Relaxed structures from a DFT study of Si on Hf's site next to a vacancy of Hf in HfO2 (P21/c)

They can include metastable forms, forms that only their symmetry keeps from distorting, and reference structures, such as a clean host or a free molecule. Many lattices were held, and may come from another functional. Learned potentials proposed many of the starting structures, and made any amorphous part.

A supercell with the defect (30 Hf, 64 O and 1 Si atoms, charge -4), relaxed in r2SCAN:
95
Lattice="1.7293 0 -10.4475 9.3624 0 5.2101 -5.1136 -10.3633 0.0068" pbc="T T T"
O -1.202 -8.672 -9.524
Hf 0.45 -2.331 -9.368
O -0.747 -6.04 -8.642
Si -0.802 -9.696 -8.278
O 0.772 -9.076 -8.018
O 1.067 -3.938 -7.989
O 1.574 -6.596 -7.741
O 1.412 -1.481 -7.676
O -1.733 -9.405 -7.034
O 3.345 -4.391 -7.012
Hf 0 -5.387 -6.751
Hf 5.083 -5.439 -6.725
Hf 2.232 -2.788 -6.315
Hf 7.232 -2.721 -6.312
Hf 2.168 -8.028 -6.22
O -1.201 -6.877 -6.026
O 3.886 -6.899 -6.003
O 3.915 -1.864 -6.046
O 5.643 -9.008 -5.453
O 5.725 -3.976 -5.331
O 0.593 -3.915 -5.331
O 0.689 -8.997 -5.188
O 6.272 -6.457 -5.092
O 1.126 -6.388 -5.123
O 1.124 -1.243 -5.111
O 6.34 -1.371 -4.998
O 2.993 -8.673 -4.4
O -2.204 -8.603 -4.39
O 8.095 -3.488 -4.433
O 2.899 -3.465 -4.348
Hf -0.443 -7.588 -4.157
Hf -0.448 -2.354 -4.17
Hf 4.637 -2.316 -4.244
Hf 4.723 -7.635 -4.106
Hf 1.715 -10.173 -3.73
Hf -3.36 -10.145 -3.698
Hf 1.771 -4.969 -3.68
Hf 6.883 -4.928 -3.715
O 8.591 -0.844 -3.459
O 3.501 -6.063 -3.416
O -1.638 -6.021 -3.422
O 3.484 -0.829 -3.432
O 0.137 -9.034 -2.674
O 0.184 -3.833 -2.722
O 5.314 -3.831 -2.73
O 5.121 -8.898 -2.564
O 0.67 -6.543 -2.514
O 5.847 -6.472 -2.491
O 0.693 -1.325 -2.543
O 5.777 -1.313 -2.495
O -2.63 -9.512 -1.759
O 2.459 -9.541 -1.801
O 2.471 -4.381 -1.755
O 7.64 -4.296 -1.814
Hf -0.903 -5.375 -1.553
Hf 9.4 -0.211 -1.616
Hf 4.227 -5.4 -1.543
Hf 4.223 -0.228 -1.527
Hf 1.346 -8.034 -1.097
Hf 6.408 -7.994 -1.107
Hf 1.302 -2.763 -1.073
Hf 6.44 -2.79 -1.118
O 3.09 -1.799 -0.869
O -2.074 -6.891 -0.79
O 3.07 -6.943 -0.822
O 8.15 -1.711 -0.82
O -0.234 -9.106 -0.087
O 4.873 -9.124 -0.065
O -0.235 -3.963 -0.12
O 4.881 -3.922 -0.115
O 0.173 -1.358 -0.039
O 5.368 -1.248 0.044
O 0.299 -6.415 0.076
O 5.343 -6.425 0.119
O 2.055 -8.639 0.822
O 2.06 -3.425 0.843
O 7.175 -3.445 0.797
Hf -1.235 -7.438 1.04
Hf 3.793 -7.584 1.085
Hf 3.829 -2.375 1.101
Hf 0.926 -4.948 1.521
Hf 6.002 -4.947 1.538
Hf 0.863 -10.218 1.554
O 2.718 -0.81 1.631
O 2.637 -6.063 1.794
O 7.76 -0.826 1.772
O 4.445 -9.044 2.495
O 4.385 -3.906 2.499
O 5.126 -1.48 2.547
O 4.934 -6.568 2.746
O 1.539 -9.501 3.39
O 6.736 -4.296 3.41
Hf 8.483 -0.222 3.727
Hf 5.533 -8.046 4.176
O 7.226 -1.674 4.399

A supercell with the defect (30 Hf, 64 O and 1 Si atoms, charge -4), relaxed in HSE06:
95
Lattice="1.7293 0 -10.4475 9.3624 0 5.2101 -5.1136 -10.3633 0.0068" pbc="T T T"
O -1.186 -8.684 -9.545
Hf 0.441 -2.334 -9.368
O -0.755 -6.052 -8.628
Si -0.793 -9.697 -8.291
O 0.777 -9.083 -8.038
O 1.074 -3.948 -7.998
O 1.561 -6.599 -7.732
O 1.39 -1.495 -7.667
O -1.723 -9.375 -7.057
O 3.354 -4.377 -7.028
Hf -0.005 -5.389 -6.751
Hf 5.081 -5.436 -6.727
Hf 2.229 -2.794 -6.312
Hf 7.237 -2.716 -6.312
Hf 2.183 -8.02 -6.209
O -1.209 -6.86 -6.007
O 3.88 -6.881 -5.982
O 3.894 -1.858 -6.024
O 5.65 -9.001 -5.465
O 5.736 -3.975 -5.34
O 0.598 -3.913 -5.337
O 0.706 -8.983 -5.18
O 6.265 -6.459 -5.084
O 1.117 -6.385 -5.115
O 1.113 -1.244 -5.103
O 6.33 -1.378 -4.99
O 3.013 -8.694 -4.416
O -2.193 -8.617 -4.405
O 2.905 -3.488 -4.361
O 8.102 -3.501 -4.45
Hf -0.446 -7.588 -4.157
Hf -0.452 -2.354 -4.171
Hf 4.629 -2.318 -4.245
Hf 4.725 -7.639 -4.103
Hf 1.717 -10.175 -3.73
Hf -3.357 -10.144 -3.699
Hf 1.775 -4.972 -3.675
Hf 6.887 -4.928 -3.717
O 3.492 -6.082 -3.397
O -1.649 -6.034 -3.406
O 8.581 -0.858 -3.444
O 3.475 -0.843 -3.419
O 0.144 -9.037 -2.679
O 0.194 -3.835 -2.728
O 5.325 -3.836 -2.736
O 5.125 -8.899 -2.562
O 0.658 -6.543 -2.506
O 5.839 -6.47 -2.484
O 0.685 -1.323 -2.538
O 5.769 -1.311 -2.489
O -2.622 -9.498 -1.774
O 2.463 -9.528 -1.817
O 2.481 -4.369 -1.767
O 7.65 -4.282 -1.831
Hf -0.909 -5.375 -1.553
Hf 9.393 -0.209 -1.618
Hf 4.224 -5.403 -1.543
Hf 4.22 -0.227 -1.529
Hf 1.349 -8.037 -1.096
Hf 6.411 -7.994 -1.106
Hf 1.303 -2.762 -1.072
Hf 6.444 -2.79 -1.12
O 3.081 -1.785 -0.856
O -2.081 -6.875 -0.775
O 3.061 -6.931 -0.806
O 8.14 -1.697 -0.804
O -0.222 -9.105 -0.096
O 4.884 -9.122 -0.068
O -0.224 -3.965 -0.127
O 4.893 -3.92 -0.123
O 0.157 -1.369 -0.045
O 5.358 -1.249 0.045
O 0.291 -6.417 0.085
O 5.331 -6.425 0.128
O 2.067 -8.656 0.805
O 7.183 -3.458 0.781
O 2.067 -3.436 0.83
Hf -1.239 -7.435 1.041
Hf 3.788 -7.585 1.084
Hf 3.829 -2.374 1.097
Hf 0.931 -4.948 1.52
Hf 6.008 -4.943 1.537
Hf 0.868 -10.223 1.553
O 2.718 -0.821 1.649
O 2.627 -6.08 1.811
O 7.754 -0.838 1.788
O 4.454 -9.045 2.488
O 4.391 -3.91 2.49
O 5.128 -1.486 2.542
O 4.923 -6.567 2.755
O 1.539 -9.484 3.374
O 6.745 -4.281 3.394
Hf 8.48 -0.222 3.726
Hf 5.535 -8.043 4.172
O 7.21 -1.652 4.418

A supercell with the defect (30 Hf, 64 O and 1 Si atoms, charge -4), relaxed in PBEsol:
95
Lattice="1.7293 0 -10.4475 9.3624 0 5.2101 -5.1136 -10.3633 0.0068" pbc="T T T"
O -1.198 -8.668 -9.535
Hf 0.449 -2.329 -9.368
O -0.748 -6.039 -8.642
Si -0.798 -9.693 -8.279
O 0.784 -9.069 -8.014
O 1.066 -3.935 -7.986
O 1.575 -6.592 -7.74
O 1.411 -1.483 -7.676
O -1.736 -9.4 -7.029
O 3.348 -4.389 -7.014
Hf 0.003 -5.393 -6.751
Hf 5.085 -5.443 -6.725
Hf 2.229 -2.795 -6.312
Hf 7.23 -2.727 -6.314
Hf 2.168 -8.031 -6.22
O -1.204 -6.874 -6.024
O 3.882 -6.898 -6.001
O 3.911 -1.864 -6.041
O 5.641 -9.007 -5.453
O 5.724 -3.977 -5.33
O 0.592 -3.918 -5.326
O 0.689 -8.998 -5.185
O 6.272 -6.456 -5.095
O 1.126 -6.389 -5.124
O 1.122 -1.242 -5.112
O 6.342 -1.372 -4.998
O 2.996 -8.673 -4.401
O -2.204 -8.601 -4.39
O 8.097 -3.488 -4.435
O 2.9 -3.466 -4.348
Hf -0.44 -7.584 -4.156
Hf -0.447 -2.35 -4.168
Hf 4.638 -2.314 -4.242
Hf 4.725 -7.63 -4.105
Hf 1.714 -10.171 -3.729
Hf -3.362 -10.14 -3.697
Hf 1.767 -4.966 -3.68
Hf 6.881 -4.924 -3.716
O 8.59 -0.844 -3.458
O 3.498 -6.064 -3.416
O -1.64 -6.021 -3.421
O 3.482 -0.828 -3.431
O 0.137 -9.034 -2.673
O 0.185 -3.831 -2.718
O 5.314 -3.832 -2.729
O 5.116 -8.897 -2.56
O 0.668 -6.545 -2.515
O 5.846 -6.473 -2.495
O 0.691 -1.325 -2.544
O 5.776 -1.315 -2.497
O -2.629 -9.513 -1.761
O 2.459 -9.545 -1.801
O 2.472 -4.382 -1.757
O 7.643 -4.297 -1.816
Hf -0.902 -5.381 -1.552
Hf 9.401 -0.215 -1.613
Hf 4.228 -5.405 -1.544
Hf 4.225 -0.232 -1.527
Hf 1.345 -8.04 -1.098
Hf 6.401 -7.994 -1.104
Hf 1.298 -2.768 -1.073
Hf 6.439 -2.796 -1.12
O 3.089 -1.8 -0.869
O -2.076 -6.889 -0.79
O 3.068 -6.944 -0.821
O 8.148 -1.712 -0.819
O -0.233 -9.109 -0.086
O 4.872 -9.125 -0.062
O -0.236 -3.964 -0.116
O 4.884 -3.924 -0.115
O 0.171 -1.358 -0.041
O 5.37 -1.249 0.041
O 0.301 -6.412 0.072
O 5.341 -6.423 0.118
O 2.056 -8.638 0.822
O 2.065 -3.426 0.839
O 7.176 -3.444 0.796
Hf -1.232 -7.431 1.039
Hf 3.794 -7.579 1.085
Hf 3.838 -2.375 1.096
Hf 0.924 -4.943 1.521
Hf 6.002 -4.942 1.538
Hf 0.861 -10.214 1.551
O 2.719 -0.819 1.633
O 2.634 -6.063 1.797
O 7.759 -0.823 1.771
O 4.445 -9.042 2.497
O 4.386 -3.905 2.501
O 5.13 -1.481 2.543
O 4.933 -6.568 2.743
O 1.541 -9.503 3.391
O 6.738 -4.296 3.41
Hf 8.483 -0.225 3.725
Hf 5.529 -8.048 4.173
O 7.222 -1.674 4.4

A supercell with the defect (30 Hf, 64 O and 1 Si atoms, charge -4), relaxed in RPBE:
95
Lattice="1.7293 0 -10.4475 9.3624 0 5.2101 -5.1136 -10.3633 0.0068" pbc="T T T"
O -1.249 -8.645 -9.468
Hf 0.465 -2.323 -9.37
O -0.727 -6.009 -8.674
Si -0.824 -9.702 -8.245
O 0.76 -9.076 -7.982
O 1.057 -3.919 -7.978
O 1.59 -6.601 -7.751
O 1.456 -1.453 -7.699
O -1.745 -9.482 -6.966
O 3.322 -4.421 -6.98
Hf 0.007 -5.386 -6.752
Hf 5.082 -5.443 -6.725
Hf 2.243 -2.772 -6.322
Hf 7.226 -2.722 -6.313
Hf 2.152 -8.04 -6.225
O -1.177 -6.914 -6.064
O 3.956 -1.875 -6.09
O 3.901 -6.936 -6.04
O 5.638 -9.026 -5.427
O 5.711 -3.978 -5.321
O 0.588 -3.919 -5.324
O 0.662 -9.025 -5.197
O 6.285 -6.453 -5.103
O 1.141 -6.389 -5.132
O 1.142 -1.237 -5.125
O 6.349 -1.35 -5.02
O -2.227 -8.568 -4.355
O 2.962 -8.63 -4.364
O 8.08 -3.455 -4.4
O 2.881 -3.416 -4.32
Hf 4.644 -2.307 -4.253
Hf -0.438 -7.591 -4.158
Hf -0.445 -2.355 -4.173
Hf 4.727 -7.632 -4.109
Hf 1.713 -10.171 -3.728
Hf -3.362 -10.142 -3.697
Hf 1.771 -4.962 -3.684
Hf 6.882 -4.923 -3.715
O -1.617 -5.993 -3.455
O 3.524 -6.024 -3.454
O 3.505 -0.793 -3.462
O 8.613 -0.812 -3.494
O 0.125 -9.027 -2.664
O 0.17 -3.828 -2.714
O 5.3 -3.824 -2.724
O 5.135 -8.906 -2.573
O 0.705 -1.329 -2.552
O 0.687 -6.546 -2.524
O 5.861 -6.48 -2.502
O 5.79 -1.317 -2.504
O 2.45 -9.568 -1.768
O 7.621 -4.33 -1.78
O -2.65 -9.546 -1.725
O 2.451 -4.408 -1.728
Hf -0.903 -5.381 -1.552
Hf 9.413 -0.212 -1.622
Hf 4.232 -5.396 -1.546
Hf 4.224 -0.231 -1.523
Hf 1.346 -8.034 -1.095
Hf 6.412 -8.001 -1.111
Hf 1.299 -2.762 -1.072
Hf 6.437 -2.792 -1.116
O 3.088 -6.968 -0.852
O 3.111 -1.832 -0.9
O 8.172 -1.741 -0.855
O -2.061 -6.929 -0.816
O -0.253 -9.113 -0.073
O 4.859 -9.128 -0.064
O -0.252 -3.962 -0.112
O 4.866 -3.927 -0.104
O 0.201 -1.333 -0.029
O 5.382 -1.247 0.045
O 0.307 -6.412 0.066
O 5.36 -6.423 0.107
O 7.158 -3.418 0.827
O 2.031 -8.602 0.857
O 2.04 -3.4 0.871
Hf -1.239 -7.449 1.043
Hf 3.797 -7.58 1.082
Hf 3.824 -2.37 1.108
Hf 0.918 -4.949 1.522
Hf 5.997 -4.949 1.539
Hf 0.86 -10.215 1.559
O 2.691 -0.801 1.595
O 7.773 -0.799 1.739
O 2.658 -6.027 1.762
O 4.43 -9.039 2.505
O 4.372 -3.895 2.511
O 5.108 -1.463 2.557
O 4.949 -6.572 2.735
O 1.53 -9.533 3.425
O 6.715 -4.331 3.443
Hf 8.489 -0.223 3.729
Hf 5.524 -8.052 4.181
O 7.255 -1.716 4.361
